Relaxed structures from a DFT study of Br on C's site in SiC (P63mc)

They can include metastable forms and reference structures, such as a clean host or a free molecule. Learned potentials proposed many of the starting structures, and made any amorphous part.

A periodic cell (BrC47Si48, charge -1), relaxed in DD-RSH-CAM:
96
Lattice="0 0 10.0772 9.2335 5.3309 0 0 10.6619 0" pbc="T T T"
Si 4.614 2.665 0
Si 3.079 5.327 0
Si 1.539 7.999 0.001
Si 7.703 13.328 0.001
Si 0.003 1.777 1.769
C 1.608 2.704 1.882
C 0.006 5.325 1.887
C 3.09 5.338 1.889
C 6.164 5.332 1.888
C 1.546 7.987 1.89
C 4.611 7.999 1.888
C 7.635 8.035 1.876
C 0.005 10.587 1.879
C 3.074 10.667 1.887
C 6.152 10.67 1.887
C 4.63 13.33 1.889
C 7.695 13.317 1.891
Si 3.088 1.788 2.511
Si 1.556 4.444 2.51
Si 4.621 4.443 2.515
Si 0.003 7.104 2.515
Si 3.082 7.108 2.517
Si 6.149 7.116 2.511
Si 1.538 9.759 2.51
Si 4.616 9.776 2.513
Si 7.684 9.779 2.51
Si 6.157 12.437 2.517
Si 7.701 15.091 2.51
C 4.623 4.443 4.409
C 1.559 4.485 4.417
C 0.005 7.101 4.408
C 3.084 7.106 4.414
C 6.109 7.083 4.406
Br 9.198 7.1 4.402
C 1.587 9.73 4.41
C 4.607 9.782 4.404
C 7.691 9.841 4.402
C 3.126 12.431 4.416
C 6.152 12.437 4.414
C 7.663 15.068 4.413
Si 0 5.344 5.045
Si 6.149 5.325 5.045
Si 3.115 5.357 5.048
Si 3.091 10.653 5.045
Si 4.656 13.341 5.048
Si 1.552 7.961 5.051
Si 4.601 8.018 5.061
Si 6.134 10.673 5.056
Si 7.694 13.289 5.054
Si 1.863 2.849 5.175
Si 7.229 8.274 5.235
Si 0.011 10.21 5.201
C 0.001 5.338 6.918
C 3.085 5.337 6.931
C 6.15 5.325 6.918
C 1.548 7.982 6.933
C 4.596 7.993 6.942
C 3.087 10.656 6.917
C 6.148 10.683 6.939
C 4.626 13.329 6.931
C 7.691 13.315 6.935
C 1.561 2.677 6.963
C 7.683 7.999 6.983
C 0 10.636 6.973
Si 0.003 3.568 7.553
Si 3.111 3.572 7.583
Si 1.549 6.215 7.569
Si 4.615 6.23 7.566
Si 7.683 6.209 7.558
Si 0.002 8.843 7.581
Si 3.078 8.875 7.57
Si 6.121 8.905 7.566
Si 1.556 11.542 7.551
Si 4.621 11.56 7.572
Si 7.687 11.553 7.569
Si 6.166 14.206 7.565
C 0.003 3.596 9.413
C 7.657 6.195 9.414
C 6.151 8.893 9.449
C 1.576 11.531 9.411
C 3.086 3.557 9.453
C 1.546 6.22 9.459
C 4.618 6.222 9.458
C 0.006 8.876 9.455
C 3.079 8.884 9.461
C 4.619 11.553 9.46
C 7.697 11.551 9.461
C 6.16 14.209 9.457
Si 0.001 0.051 10.056
Si 1.494 2.639 10.059
Si 0.005 5.335 10.067
Si 6.153 5.325 10.067
Si 4.624 8.002 10.076
Si 7.736 7.972 10.052
Si 3.082 10.661 10.067
Si 6.157 10.657 10.076

A periodic cell (BrC47Si48, charge +2, net moment 1 μB), relaxed in DD-RSH-CAM:
96
Lattice="0 0 10.0772 9.2335 5.3309 0 0 10.6619 0" pbc="T T T"
Si 4.605 8.002 -0.001
C 1.564 2.683 1.845
C 7.671 8.013 1.845
C 0.001 10.64 1.842
C 4.622 2.673 1.885
C 0.001 5.328 1.886
C 3.084 5.333 1.883
C 6.157 5.337 1.887
C 1.539 7.993 1.884
C 4.612 8.003 1.885
C 3.078 10.668 1.887
C 6.151 10.666 1.884
C 7.696 13.325 1.884
Si 0 1.781 2.103
Si 4.619 4.446 2.515
Si 1.546 4.46 2.499
Si -0.001 7.107 2.512
Si 3.076 7.109 2.513
Si 6.137 7.109 2.498
Si 1.549 9.763 2.5
Si 4.614 9.777 2.515
Si 7.687 9.792 2.498
Si 3.096 12.44 2.499
Si 6.157 12.441 2.513
Si 7.684 15.095 2.501
C 1.561 4.481 4.406
C 4.628 4.451 4.41
C 0.002 7.091 4.402
C 3.08 7.103 4.403
C 6.116 7.114 4.406
Br 9.23 7.067 4.428
C 1.583 9.74 4.39
C 4.608 9.782 4.41
C 7.674 9.815 4.405
C 3.119 12.445 4.407
C 6.155 12.439 4.403
C 7.655 15.075 4.394
Si 0.001 5.343 5.048
Si 6.154 5.33 5.048
Si 3.118 5.367 5.041
Si 1.545 7.958 5.047
Si 4.566 8.014 5.042
Si 3.081 10.659 5.047
Si 6.121 10.701 5.041
Si 4.67 13.346 5.041
Si 7.694 13.289 5.049
Si 1.881 2.868 5.174
Si 7.35 8.203 5.175
Si 0.004 10.072 5.251
C 4.626 2.672 6.924
C 0.002 5.341 6.923
C 3.087 5.338 6.924
C 6.156 5.333 6.925
C 1.553 7.984 6.933
C 4.611 8.003 6.924
C 3.079 10.663 6.924
C 6.147 10.671 6.924
C 7.683 13.316 6.935
C 1.562 2.684 6.958
C 7.672 8.014 6.959
C 0 10.658 6.985
Si 0.002 3.583 7.553
Si 3.123 3.583 7.585
Si 1.551 6.219 7.567
Si 4.619 6.231 7.562
Si 7.681 6.213 7.559
Si 0.002 8.839 7.573
Si 3.074 8.882 7.566
Si 6.114 8.915 7.585
Si 1.556 11.545 7.558
Si 4.616 11.561 7.562
Si 7.687 11.552 7.565
Si 6.165 14.213 7.566
C 1.546 0.893 9.442
C 0.003 3.556 9.437
C 7.692 6.223 9.443
C 3.103 3.57 9.454
C 6.163 3.56 9.456
C 1.542 6.215 9.456
C 4.621 6.229 9.452
C 0.003 8.858 9.456
C 3.075 8.891 9.455
C 6.136 8.901 9.454
C 7.695 11.546 9.454
C 4.616 11.559 9.452
Si 1.565 2.682 10.017
Si 7.671 8.012 10.017
Si 0.002 10.633 10.013
Si 0.001 5.335 10.07
Si 3.084 5.343 10.075
Si 6.152 5.334 10.072
Si 1.543 7.99 10.076
Si 3.083 10.665 10.072
Si 6.151 10.674 10.075
Si 4.631 13.331 10.076
Si 7.694 13.32 10.076

A periodic cell (BrC47Si48, charge +1, net moment 2 μB), relaxed in DD-RSH-CAM:
96
Lattice="0 0 10.0772 9.2335 5.3309 0 0 10.6619 0" pbc="T T T"
C 7.646 8.027 1.85
Si 0.001 1.777 1.864
C 1.592 2.695 1.851
C 0.003 5.325 1.885
C 3.087 5.335 1.882
C 6.162 5.333 1.885
C 1.542 7.988 1.882
C 4.611 8 1.882
C 0.003 10.603 1.85
C 3.074 10.665 1.885
C 6.151 10.667 1.881
C 4.626 13.331 1.882
C 7.696 13.319 1.882
Si 1.552 4.45 2.498
Si 4.62 4.443 2.508
Si 0.001 7.104 2.508
Si 3.079 7.107 2.506
Si 6.143 7.112 2.498
Si 1.542 9.758 2.498
Si 4.614 9.775 2.508
Si 7.684 9.783 2.498
Si 3.091 12.444 2.498
Si 6.156 12.438 2.506
Si 7.693 15.09 2.498
C 4.625 4.446 4.404
C 1.559 4.48 4.406
C 0.002 7.098 4.403
C 3.079 7.105 4.4
C 6.112 7.098 4.402
Br 9.217 7.102 4.377
C 1.574 9.734 4.402
C 4.609 9.779 4.403
C 7.68 9.824 4.4
C 3.122 12.435 4.405
C 6.154 12.44 4.4
C 7.669 15.069 4.404
Si 0 5.341 5.044
Si 6.15 5.326 5.044
Si 3.115 5.361 5.039
Si 1.552 7.954 5.04
Si 4.579 8.011 5.043
Si 3.088 10.655 5.044
Si 6.126 10.69 5.041
Si 4.661 13.343 5.039
Si 7.688 13.284 5.042
Si 1.878 2.86 5.175
Si 7.304 8.227 5.197
Si 0.007 10.228 5.189
C 0.001 5.336 6.917
C 3.086 5.338 6.922
C 6.153 5.328 6.917
C 1.545 7.983 6.923
C 4.604 7.997 6.925
C 3.084 10.658 6.917
C 6.148 10.674 6.924
C 4.628 13.329 6.921
C 7.691 13.315 6.924
C 1.56 2.676 6.959
C 7.677 8.005 6.967
C 0 10.638 6.964
Si 0.003 3.573 7.553
Si 3.12 3.577 7.577
Si 1.548 6.215 7.562
Si 4.618 6.229 7.56
Si 7.679 6.208 7.555
Si 0.002 8.836 7.576
Si 3.075 8.879 7.562
Si 6.115 8.909 7.574
Si 1.559 11.54 7.552
Si 7.689 11.548 7.561
Si 4.619 11.559 7.563
Si 6.166 14.21 7.56
C 0.003 3.572 9.426
C 3.099 3.565 9.444
C 7.68 6.209 9.427
C 0.004 8.862 9.445
C 6.138 8.899 9.445
C 1.556 11.542 9.426
C 1.545 6.215 9.451
C 4.621 6.225 9.45
C 3.075 8.885 9.452
C 7.694 11.546 9.451
C 4.617 11.556 9.451
C 6.164 14.214 9.45
Si 1.545 2.668 10.027
Si 7.69 7.999 10.026
Si 0.001 10.656 10.026
Si 0.002 5.334 10.065
Si 3.084 5.335 10.071
Si 6.154 5.328 10.065
Si 1.542 7.99 10.072
Si 4.613 8 10.072
Si 3.082 10.661 10.065
Si 6.152 10.666 10.072
Si 4.624 13.329 10.071
Si 7.697 13.32 10.072

A periodic cell (BrC47Si48, charge -1), relaxed in HSE06:
96
Lattice="0 0 10.0772 9.2335 5.3309 0 0 10.6619 0" pbc="T T T"
Si 4.613 2.663 0.005
Si 3.081 5.327 0.005
Si 1.539 7.999 0.005
Si 7.702 13.325 0.006
Si 0.004 1.775 1.753
C 1.61 2.703 1.885
C 0.012 5.324 1.888
C 3.094 5.339 1.894
C 6.167 5.325 1.887
C 1.547 7.986 1.893
C 4.614 7.998 1.883
C 7.637 8.032 1.865
C 0.005 10.584 1.881
C 3.069 10.668 1.885
C 6.154 10.666 1.884
C 4.632 13.327 1.893
C 7.697 13.311 1.894
Si 3.089 1.788 2.51
Si 1.561 4.444 2.511
Si 4.625 4.441 2.518
Si 0.006 7.1 2.517
Si 3.089 7.111 2.521
Si 6.153 7.112 2.511
Si 1.536 9.758 2.51
Si 4.613 9.776 2.507
Si 7.689 9.774 2.51
Si 6.158 12.428 2.521
Si 7.703 15.084 2.509
C 4.625 4.436 4.413
C 1.57 4.479 4.42
C 0.011 7.101 4.413
C 3.096 7.118 4.417
C 6.115 7.059 4.389
Br 9.187 7.127 4.385
C 1.567 9.732 4.419
C 4.584 9.796 4.385
C 7.713 9.837 4.385
C 3.125 12.438 4.418
C 6.155 12.423 4.418
C 7.68 15.057 4.419
Si 0 5.336 5.042
Si 6.154 5.325 5.041
Si 3.123 5.37 5.045
Si 1.566 7.955 5.046
Si 3.089 10.656 5.043
Si 4.667 13.329 5.046
Si 7.686 13.271 5.047
Si 4.644 8.041 5.077
Si 6.132 10.621 5.073
Si 1.835 2.831 5.16
Si 0.007 10.318 5.159
Si 7.09 8.347 5.299
C 4.623 2.672 6.93
C 0.002 5.335 6.917
C 3.086 5.333 6.93
C 6.15 5.323 6.917
C 1.54 7.984 6.931
C 3.093 10.655 6.915
C 7.7 13.318 6.93
C 1.571 2.676 6.957
C 4.574 7.98 6.961
C 7.712 7.981 6.997
C 0.006 10.624 6.957
C 6.148 10.708 6.957
Si 6.124 8.903 7.525
Si 1.566 11.534 7.547
Si 0.003 3.567 7.555
Si 3.113 3.572 7.595
Si 1.546 6.213 7.567
Si 4.615 6.226 7.574
Si 7.683 6.206 7.555
Si 0.003 8.842 7.596
Si 3.073 8.875 7.575
Si 4.623 11.564 7.577
Si 7.691 11.551 7.575
Si 6.167 14.208 7.565
C 0.005 3.597 9.414
C 7.657 6.192 9.412
C 6.148 8.893 9.434
C 1.577 11.529 9.402
C 3.082 3.555 9.459
C 1.549 6.222 9.457
C 4.619 6.217 9.463
C 0.004 8.881 9.46
C 3.076 8.885 9.464
C 4.617 11.554 9.464
C 7.701 11.551 9.465
C 6.16 14.204 9.456
Si 7.724 7.978 10.041
Si 0.001 0.063 10.061
Si 1.487 2.633 10.064
Si 0.009 5.334 10.07
Si 6.154 5.321 10.069
Si 4.629 8.004 10.072
Si 6.157 10.649 10.072
Si 3.08 10.662 10.068

A periodic cell (BrC47Si48, charge -1), relaxed in DD-RSH-CAM:
96
Lattice="0 0 10.0772 9.2335 5.3309 0 0 10.6619 0" pbc="T T T"
Si 4.614 2.664 0.005
Si 3.081 5.326 0.006
Si 1.539 7.998 0.004
Si 7.703 13.323 0.005
Si 0.004 1.775 1.758
C 1.61 2.703 1.885
C 0.009 5.321 1.888
C 3.094 5.34 1.894
C 6.168 5.329 1.887
C 1.545 7.987 1.892
C 4.612 7.999 1.885
C 7.637 8.031 1.864
C 0.005 10.585 1.878
C 3.069 10.669 1.885
C 6.154 10.667 1.885
C 4.633 13.329 1.894
C 7.698 13.312 1.894
Si 3.09 1.789 2.511
Si 1.561 4.444 2.51
Si 4.625 4.442 2.517
Si 0.006 7.099 2.516
Si 3.086 7.112 2.52
Si 6.151 7.115 2.511
Si 1.536 9.758 2.51
Si 4.613 9.777 2.507
Si 7.686 9.772 2.511
Si 6.159 12.43 2.521
Si 7.704 15.085 2.508
C 4.626 4.439 4.413
C 1.568 4.48 4.419
C 0.009 7.097 4.412
C 3.087 7.117 4.417
C 6.112 7.063 4.39
Br 9.194 7.123 4.387
C 1.57 9.734 4.417
C 4.587 9.794 4.386
C 7.71 9.836 4.387
C 3.127 12.437 4.418
C 6.156 12.428 4.418
C 7.677 15.059 4.417
Si 0 5.334 5.043
Si 6.154 5.327 5.042
Si 3.121 5.368 5.045
Si 1.559 7.959 5.046
Si 3.091 10.656 5.043
Si 4.666 13.333 5.046
Si 7.69 13.275 5.048
Si 4.633 8.038 5.074
Si 6.132 10.63 5.07
Si 1.842 2.834 5.163
Si 0.007 10.305 5.164
Si 7.111 8.335 5.29
C 4.625 2.671 6.931
C 0.002 5.334 6.918
C 3.086 5.334 6.93
C 6.147 5.324 6.916
C 1.542 7.982 6.931
C 3.095 10.655 6.915
C 7.698 13.316 6.932
C 1.569 2.675 6.96
C 4.576 7.982 6.959
C 7.707 7.983 6.996
C 0.005 10.626 6.959
C 6.15 10.704 6.954
Si 6.122 8.904 7.533
Si 1.566 11.533 7.547
Si 0.002 3.566 7.556
Si 3.114 3.572 7.592
Si 1.546 6.212 7.568
Si 4.614 6.228 7.574
Si 7.68 6.206 7.554
Si 0.004 8.841 7.59
Si 3.073 8.876 7.575
Si 7.691 11.549 7.576
Si 4.625 11.564 7.577
Si 6.168 14.209 7.565
C 0.006 3.595 9.415
C 7.656 6.191 9.411
C 6.148 8.893 9.44
C 1.576 11.53 9.404
C 3.083 3.555 9.457
C 1.55 6.221 9.458
C 4.618 6.219 9.464
C 0.004 8.879 9.456
C 3.074 8.886 9.463
C 7.702 11.549 9.466
C 4.617 11.556 9.464
C 6.162 14.203 9.457
Si 7.724 7.977 10.04
Si 0 0.06 10.058
Si 1.491 2.635 10.064
Si 0.011 5.333 10.07
Si 6.153 5.32 10.068
Si 4.626 8.005 10.073
Si 3.081 10.663 10.066
Si 6.156 10.651 10.073
